Relaxed structures from a DFT study of these cases:
- bulk wurtzite AlN; stress-free
- bulk fcc Al; stress-free
- a shorted capacitor of wurtzite AlN (0001) between Al(111) electrodes; 6 cation planes thick, fcc Al strained to fit the film, abrupt single-domain model

They can include metastable forms, forms that only their symmetry keeps from distorting, and reference structures, such as a clean host or a free molecule. Many lattices were held, and may come from another functional. Learned potentials proposed many of the starting structures, and made any amorphous part.

A periodic stack of film and electrode (87 Al and 42 N atoms), relaxed in r2SCAN+rVV10 with its third lattice vector free:
129
Lattice="-1.5503 8.0558 0 -7.7517 2.6853 0 -1.052 -1.142 28.1574" pbc="T T T"
Al -4.663 2.69 0.038
Al -1.555 2.711 0.041
Al -3.125 5.391 0.039
N -7.766 2.702 1.859
N -4.673 2.694 1.919
N -1.553 2.7 1.921
N -6.217 5.389 1.879
N -3.118 5.398 1.92
N -7.761 8.074 1.878
N -4.666 8.069 1.876
Al -1.561 0.902 2.475
Al -6.226 3.598 2.477
Al -3.115 3.597 2.485
Al -7.759 6.288 2.488
Al -4.672 6.286 2.487
Al -1.557 6.29 2.476
Al -6.213 8.96 2.487
N -1.565 0.905 4.374
N -6.221 3.599 4.374
N -3.116 3.597 4.38
N -7.764 6.285 4.381
N -4.67 6.283 4.38
N -1.56 6.285 4.374
N -6.214 8.963 4.38
Al -7.767 2.701 4.97
Al -4.668 2.702 4.963
Al -1.566 2.699 4.962
Al -6.216 5.387 4.972
Al -3.114 5.389 4.963
Al -7.766 8.073 4.973
Al -4.666 8.071 4.973
N -7.767 2.699 6.864
N -4.667 2.701 6.861
N -1.566 2.7 6.86
N -6.215 5.386 6.866
N -3.116 5.387 6.861
N -7.767 8.073 6.867
N -4.666 8.071 6.867
Al -1.565 0.911 7.454
Al -6.216 3.595 7.454
Al -3.117 3.597 7.453
Al -7.768 6.28 7.452
Al -4.664 6.281 7.458
Al -1.567 6.28 7.458
Al -6.216 8.968 7.457
N -1.564 0.911 9.347
N -6.218 3.596 9.347
N -7.768 6.28 9.345
N -3.119 3.599 9.352
N -4.663 6.282 9.355
N -9.319 8.964 9.355
N -6.216 8.968 9.353
Al -7.767 2.701 9.94
Al -4.67 2.704 9.942
Al -1.567 2.701 9.937
Al -6.218 5.387 9.936
Al -7.767 8.068 9.939
Al -4.662 8.074 9.942
Al -3.116 5.386 9.951
N -7.768 2.697 11.834
N -4.678 2.706 11.84
N -1.57 2.704 11.83
N -6.214 5.389 11.827
N -7.763 8.062 11.833
N -4.659 8.08 11.84
N -3.115 5.387 11.867
Al -6.218 8.967 12.441
Al -1.553 0.924 12.468
Al -6.234 3.607 12.467
Al -3.125 3.586 12.463
Al -7.766 6.266 12.462
Al -4.673 6.294 12.458
Al -9.3 8.963 12.467
Al -7.763 4.523 14.961
Al -3.121 5.432 15.013
Al -5.68 6.348 15.045
Al -8.297 7.19 15.035
Al -2.05 0.067 15.083
Al -4.67 0.952 15.123
Al -7.25 1.813 15.062
Al -2.63 2.74 15.068
Al -5.2 3.653 15.07
Al -7.237 6.029 17.334
Al -1.558 1.543 17.386
Al -4.133 2.453 17.426
Al -6.718 3.342 17.408
Al -2.083 4.253 17.4
Al -4.637 5.146 17.38
Al -5.16 7.814 17.402
Al -7.767 8.722 17.404
Al -2.581 6.92 17.461
Al -6.172 4.846 19.68
Al -8.775 5.736 19.663
Al -6.708 7.551 19.693
Al -3.099 1.271 19.803
Al -5.66 2.174 19.83
Al -8.248 3.072 19.795
Al -3.598 3.94 19.815
Al -4.131 6.637 19.805
Al -9.281 8.413 19.82
Al -7.237 6.044 21.836
Al -2.113 0.123 22.107
Al -7.193 1.869 22.107
Al -3.138 5.384 22.111
Al -4.795 0.667 22.197
Al -2.219 2.806 22.151
Al -5.407 3.923 22.187
Al -7.706 4.141 23.738
Al -8.672 7.365 23.734
Al -5.412 6.618 23.761
Al -2.628 6.922 24.212
Al -5.613 4.814 25.634
Al -9.135 5.204 25.64
Al -7.043 8.089 25.635
Al -2.763 0.133 25.689
Al -6.893 2.413 25.685
Al -2.83 4.817 25.685
Al -4.17 2.46 25.763
N -8.822 5.15 27.547
N -5.721 5.129 27.54
N -7.255 7.827 27.539
N -2.622 -0.213 27.564
N -7.251 2.452 27.564
N -2.627 5.125 27.563
N -4.166 2.455 27.694
Al -1.067 -1.126 28.099
Al -7.276 4.249 28.132
Al -8.807 6.938 28.131
Al -5.715 6.918 28.128
